Relaxed crystal structures

Au2V2O7 (P-1), relaxed in r2SCAN+U:
{"group": "P-1", "cell": {"a": 5.574, "b": 5.983, "c": 10.936, "alpha": 106.1, "beta": 84.63, "gamma": 93.98}, "sites": [["Au", "2i", 0.1849, 0.3226, 0.5004], ["Au", "2i", 0.2502, 0.607, 1.0216], ["V", "2i", 0.1339, 0.8043, 0.7699], ["V", "2i", 0.4255, 0.8083, 0.3065], ["O", "2i", 0.1099, 0.0916, 0.156], ["O", "2i", 0.2618, 0.6105, 0.2038], ["O", "2i", 0.0928, 0.6479, 0.599], ["O", "2i", 0.221, 0.0006, 0.4019], ["O", "2i", 0.3459, 0.0467, 0.7623], ["O", "2i", 0.2511, 0.6332, 0.8447], ["O", "2i", 0.537, 0.6564, 0.4014]]}

Cu2Ta2O7 (P-1), relaxed in r2SCAN+U:
{"group": "P-1", "cell": {"a": 5.223, "b": 5.432, "c": 10.516, "alpha": 91.08, "beta": 103.1, "gamma": 97.51}, "sites": [["Cu", "2i", 0.2151, 0.3596, 0.4978], ["Cu", "2i", 0.2471, 0.3375, 0.9953], ["Ta", "2i", 0.1098, 0.7192, 0.7856], ["Ta", "2i", 0.3137, 0.8787, 0.2612], ["O", "2i", 0.1155, 0.132, 0.1199], ["O", "2i", 0.074, 0.6222, 0.1512], ["O", "2i", 0.099, 0.5562, 0.624], ["O", "2i", 0.1697, 0.0968, 0.3596], ["O", "2i", 0.3656, 0.0142, 0.7889], ["O", "2i", 0.395, 0.5981, 0.9007], ["O", "2i", 0.4547, 0.6894, 0.3943]]}

Cu2Nb2O7 (P-1), relaxed in r2SCAN+U:
{"group": "P-1", "cell": {"a": 5.236, "b": 5.492, "c": 10.358, "alpha": 92.43, "beta": 102.26, "gamma": 97.28}, "sites": [["Cu", "2i", 0.2102, 0.3507, 0.4985], ["Cu", "2i", 0.2465, 0.3419, 0.9952], ["Nb", "2i", 0.1223, 0.7298, 0.7893], ["Nb", "2i", 0.3098, 0.8701, 0.2628], ["O", "2i", 0.117, 0.1387, 0.1205], ["O", "2i", 0.0698, 0.6256, 0.1479], ["O", "2i", 0.0959, 0.5623, 0.6234], ["O", "2i", 0.1598, 0.0798, 0.3636], ["O", "2i", 0.3732, 0.0193, 0.7941], ["O", "2i", 0.3962, 0.6007, 0.9017], ["O", "2i", 0.4606, 0.6877, 0.3926]]}

Ag2V2O7 (P-1), relaxed in r2SCAN+U:
{"group": "P-1", "cell": {"a": 5.437, "b": 6.068, "c": 9.71, "alpha": 98.3, "beta": 97.4, "gamma": 99.48}, "sites": [["Ag", "2i", 0.2047, 0.325, 0.5009], ["Ag", "2i", 0.218, 0.3372, 0.9914], ["V", "2i", 0.2361, 0.7619, 0.7967], ["V", "2i", 0.3206, 0.8277, 0.2835], ["O", "2i", 0.005, 0.1698, 0.1274], ["O", "2i", 0.0996, 0.6645, 0.1535], ["O", "2i", 0.1293, 0.6279, 0.6239], ["O", "2i", 0.1908, 0.0003, 0.3907], ["O", "2i", 0.4405, 0.0197, 0.7984], ["O", "2i", 0.4055, 0.5947, 0.8862], ["O", "2i", 0.4491, 0.646, 0.3747]]}

Ag2V2O7 (P-1), relaxed in r2SCANh:
{"group": "P-1", "cell": {"a": 5.408, "b": 6.069, "c": 9.685, "alpha": 98.44, "beta": 97.35, "gamma": 99.42}, "sites": [["Ag", "2i", 0.2044, 0.3274, 0.5006], ["Ag", "2i", 0.22, 0.3368, 0.9891], ["V", "2i", 0.2366, 0.7644, 0.7974], ["V", "2i", 0.3225, 0.8277, 0.2834], ["O", "2i", 0.0042, 0.1717, 0.126], ["O", "2i", 0.0995, 0.6679, 0.154], ["O", "2i", 0.1311, 0.6302, 0.6255], ["O", "2i", 0.1982, 0.0038, 0.3903], ["O", "2i", 0.4365, 0.0238, 0.799], ["O", "2i", 0.4076, 0.6003, 0.8872], ["O", "2i", 0.4491, 0.6466, 0.3744]]}
